Relaxed crystal structures

NaSiO(OH)3 (R3), relaxed in r2SCAN+rVV10:
{"group": "R3", "cell": {"a": 5.937, "c": 9.37}, "sites": [["Si", "3a", 0, 0, 0.0493], ["O", "3a", 0, 0, 0.2202], ["Na", "3a", 0, 0, 0.74], ["O", "9b", 0.273, 0.0443, -0.0202], ["H", "9b", 0.2901, 0.8901, 0.9493]]}

KSiO(OH)3 (R3), relaxed in r2SCAN+rVV10:
{"group": "R3", "cell": {"a": 6.67, "c": 7.959}, "sites": [["Si", "3a", 0, 0, 0.0493], ["O", "3a", 0, 0, 0.2514], ["K", "3a", 0, 0, 0.6239], ["O", "9b", 0.2254, 1.0024, -0.034], ["H", "9b", 0.2482, 0.8667, 0.9601]]}

Si2O3(OH)2 (Ccc2), relaxed in r2SCAN:
{"group": "Ccc2", "cell": {"a": 7.682, "b": 13.128, "c": 4.981}, "sites": [["Si", "8d", 0.116, 0.1598, 0.3125], ["O", "8d", 0.0522, 0.1695, 0.6197], ["O", "8d", 0.2098, 0.0491, 0.2902], ["O", "4c", 0.25, 0.25, 0.2423], ["H", "8d", 0.2244, 0.0178, 0.1136]]}

Si2O3(OH)2·2H2O (P1), relaxed in r2SCAN+rVV10:
{"group": "P1", "cell": {"a": 4.707, "b": 4.974, "c": 8.179, "alpha": 80.61, "beta": 88.71, "gamma": 119.93}, "sites": [["Si", "1a", 0.3215, 0.6431, 0.0707], ["Si", "1a", 0.6727, 0.3397, 0.9379], ["O", "1a", 0.3605, -0.0155, -0.0022], ["O", "1a", -0.0588, 0.3776, 0.0665], ["O", "1a", 0.5611, 0.5958, -0.0516], ["O", "1a", 0.3801, 0.5872, 0.2642], ["O", "1a", 0.8044, 0.3721, 0.7474], ["O", "1a", 0.9086, 0.9434, 0.4093], ["O", "1a", 0.3682, 0.8805, 0.5907], ["H", "1a", 0.0444, 0.1673, 0.358], ["H", "1a", 0.0637, 0.8981, 0.4683], ["H", "1a", 0.5961, 0.7133, 0.3031], ["H", "1a", 0.5438, 0.869, 0.5311], ["H", "1a", 0.0217, 0.5523, 0.694], ["H", "1a", 0.4926, 0.0528, 0.6493]]}

Si2O3(OH)2·3H2O (P1), relaxed in r2SCAN+rVV10:
{"group": "P1", "cell": {"a": 4.735, "b": 4.919, "c": 9.808, "alpha": 79.32, "beta": 99.58, "gamma": 119.93}, "sites": [["Si", "1a", 0.3522, 0.6573, 0.057], ["Si", "1a", 0.6488, 0.3356, 0.9442], ["O", "1a", 0.3619, -0.0071, 0.0021], ["O", "1a", -0.0246, 0.3837, 0.0432], ["O", "1a", 0.5573, 0.6046, -0.0422], ["O", "1a", 0.4718, 0.6171, 0.2202], ["O", "1a", 0.6741, 0.3474, 0.781], ["O", "1a", 1.0458, 0.0048, 0.3459], ["O", "1a", 0.5726, -0.0383, 0.4979], ["O", "1a", 0.1384, 0.4111, 0.6416], ["H", "1a", 0.6997, 0.7506, 0.2564], ["H", "1a", 0.8702, 0.3851, 0.7402], ["H", "1a", 0.1641, 0.2193, 0.2995], ["H", "1a", 0.2219, -0.0294, 0.3996], ["H", "1a", 0.7139, 0.948, 0.44], ["H", "1a", 0.7335, 0.1209, 0.5566], ["H", "1a", 0.2813, 0.6152, 0.5903], ["H", "1a", 0.2945, 0.3406, 0.6865]]}

Al2Si2O5(OH)4·H2O (P1), relaxed in r2SCAN+rVV10:
{"group": "P1", "cell": {"a": 5.105, "b": 5.127, "c": 8.978, "alpha": 77.6, "beta": 105.03, "gamma": 120.4}, "sites": [["Si", "1a", 0.3335, 0.6786, 0.0758], ["Si", "1a", 0.6724, 0.337, 0.076], ["Al", "1a", 0.7597, -0.0819, 0.3925], ["Al", "1a", 0.0869, 0.5875, 0.3951], ["O", "1a", 0.3807, 0.6623, 0.2611], ["O", "1a", 0.7618, 0.2849, 0.261], ["O", "1a", 0.5273, 1.0223, 0.9987], ["O", "1a", 0.4249, 0.4601, 0.0214], ["O", "1a", 0.9735, 0.573, 0.9971], ["O", "1a", 0.0082, 0.905, 0.2711], ["O", "1a", 0.0901, 0.2332, 0.5037], ["O", "1a", 0.4634, 0.8615, 0.4985], ["O", "1a", 0.8253, 0.5952, 0.5052], ["O", "1a", 0.8494, 1.0071, 0.7779], ["H", "1a", 0.1985, 0.0935, 0.2679], ["H", "1a", 0.0738, 0.2008, 0.6124], ["H", "1a", 0.5304, -0.1322, 0.6098], ["H", "1a", 0.6425, 0.4083, 0.5259], ["H", "1a", -0.201, 0.0865, 0.8485], ["H", "1a", 0.9036, 0.8577, 0.8428]]}

LiSiO(OH)3 (P1), relaxed in r2SCAN+rVV10:
{"group": "P1", "cell": {"a": 4.511, "b": 4.752, "c": 4.738, "alpha": 60.06, "beta": 105.73, "gamma": 85.58}, "sites": [["Si", "1a", 0, 0, 0], ["Li", "1a", 0.2606, 0.2995, 0.4484], ["O", "1a", 0.2687, 0.17, 0.1306], ["O", "1a", 0.9565, 0.6967, 0.327], ["O", "1a", 0.1487, 0.9079, 0.7681], ["O", "1a", 0.6662, 0.3049, 0.7302], ["H", "1a", 0.4029, 0.2595, -0.0067], ["H", "1a", 0.7231, 0.4973, 0.5518], ["H", "1a", 1.0536, 0.8069, 0.6378]]}

Si2O3(OH)2·3H2O (P1), relaxed in r2SCAN+rVV10:
{"group": "P1", "cell": {"a": 4.682, "b": 4.96, "c": 9.924, "alpha": 77.19, "beta": 101.91, "gamma": 119.77}, "sites": [["Si", "1a", 0.3522, 0.6573, 0.057], ["Si", "1a", 0.6413, 0.338, 0.9473], ["O", "1a", 0.357, 0.9916, 0.0009], ["O", "1a", 0.9697, 0.3894, 0.0538], ["O", "1a", 0.5291, 0.5958, 0.9515], ["O", "1a", 0.5051, 0.6176, 0.2171], ["O", "1a", 0.7127, 0.3691, 0.7898], ["O", "1a", 0.0865, 0.0015, 0.3444], ["O", "1a", 0.6189, 0.9417, 0.4978], ["O", "1a", 0.169, 0.3865, 0.6396], ["H", "1a", 0.7362, 0.7563, 0.2516], ["H", "1a", 1.0586, 0.4179, 0.7036], ["H", "1a", 0.2012, 0.217, 0.2992], ["H", "1a", 0.2686, 0.9608, 0.3947], ["H", "1a", 0.7545, 0.9179, 0.4431], ["H", "1a", 0.9836, 0.221, 0.59], ["H", "1a", 0.4832, 0.7366, 0.549], ["H", "1a", 0.5212, 0.3579, 0.7225]]}

Si2O3(OH)2·3H2O (P1), relaxed in r2SCAN:
{"group": "P1", "cell": {"a": 4.815, "b": 4.977, "c": 10.082, "alpha": 79.03, "beta": 101.03, "gamma": 120.56}, "sites": [["Si", "1a", 0.3522, 0.6573, 0.057], ["Si", "1a", 0.6443, 0.3367, 0.9459], ["O", "1a", 0.3676, 0.9908, -0.0004], ["O", "1a", 0.9784, 0.3853, 0.0364], ["O", "1a", 0.56, 0.5986, 0.969], ["O", "1a", 0.4602, 0.624, 0.2188], ["O", "1a", 0.6505, 0.3599, 0.7842], ["O", "1a", 0.0193, 0.0323, 0.3513], ["O", "1a", 0.5467, 0.9803, 0.5006], ["O", "1a", 0.115, 0.4348, 0.6472], ["H", "1a", 0.6804, 0.766, 0.2588], ["H", "1a", 0.841, 0.4026, 0.7433], ["H", "1a", 0.1387, 0.2399, 0.3028], ["H", "1a", 0.1931, 0.9975, 0.4047], ["H", "1a", 0.6803, 0.9682, 0.4428], ["H", "1a", 0.711, 0.1382, 0.5585], ["H", "1a", 0.2527, 0.6331, 0.595], ["H", "1a", 0.2707, 0.3671, 0.6921]]}

Si2O3(OH)2·3H2O (P1), relaxed in r2SCAN+rVV10:
{"group": "P1", "cell": {"a": 4.749, "b": 4.831, "c": 9.552, "alpha": 85.56, "beta": 84.48, "gamma": 60.93}, "sites": [["H", "1a", 0, 0, 0], ["H", "1a", 0.0123, 0.2577, 0.8996], ["H", "1a", 0.1385, 0.0211, 0.5686], ["H", "1a", 0.3673, 0.5882, 0.7117], ["H", "1a", 0.4169, 0.0664, 0.748], ["H", "1a", 0.5225, 0.4867, 0.0338], ["H", "1a", 0.5444, 0.1987, 0.8559], ["H", "1a", 0.6319, 0.5862, 0.6078], ["Si", "1a", 0.2412, 0.5713, 0.2451], ["Si", "1a", 0.9004, 0.2119, 0.3601], ["O", "1a", 0.1531, 0.2865, 0.2606], ["O", "1a", 0.3167, 0.6417, 0.0812], ["O", "1a", 0.357, 0.2527, 0.8025], ["O", "1a", 0.4359, 0.733, 0.661], ["O", "1a", 0.5366, 0.4909, 0.3405], ["O", "1a", 0.8585, 0.1972, 0.9499], ["O", "1a", 0.933, 0.8873, 0.3062], ["O", "1a", 0.952, 0.2023, 0.5256]]}

Si2O3(OH)2·3H2O (P1), relaxed in r2SCAN+rVV10:
{"group": "P1", "cell": {"a": 4.858, "b": 4.765, "c": 10.101, "alpha": 89.33, "beta": 77.44, "gamma": 59.82}, "sites": [["Si", "1a", 0.1435, 0.6626, 0.2451], ["Si", "1a", 0.7467, 0.3565, 0.3576], ["O", "1a", 0.0502, 0.3809, 0.2646], ["O", "1a", 0.2939, 0.6529, 0.0841], ["O", "1a", 0.0145, 0.5509, 0.8008], ["O", "1a", 0.1328, 0.9857, 0.6541], ["O", "1a", 0.396, 0.6311, 0.3339], ["O", "1a", 0.4396, 0.0979, 0.9461], ["O", "1a", 0.8084, 0.0057, 0.3053], ["O", "1a", 0.7165, 0.4113, 0.5189], ["H", "1a", 0.3491, 0.985, 0.0051], ["H", "1a", 0.6457, 0.9159, 0.8909], ["H", "1a", 0.8757, 0.2384, 0.5634], ["H", "1a", 0.0777, 0.8414, 0.7094], ["H", "1a", 0.0289, 0.3824, 0.7406], ["H", "1a", 0.3786, 0.4437, 0.0289], ["H", "1a", 0.1602, 0.4177, 0.8582], ["H", "1a", 0.3526, 0.8306, 0.5996]]}
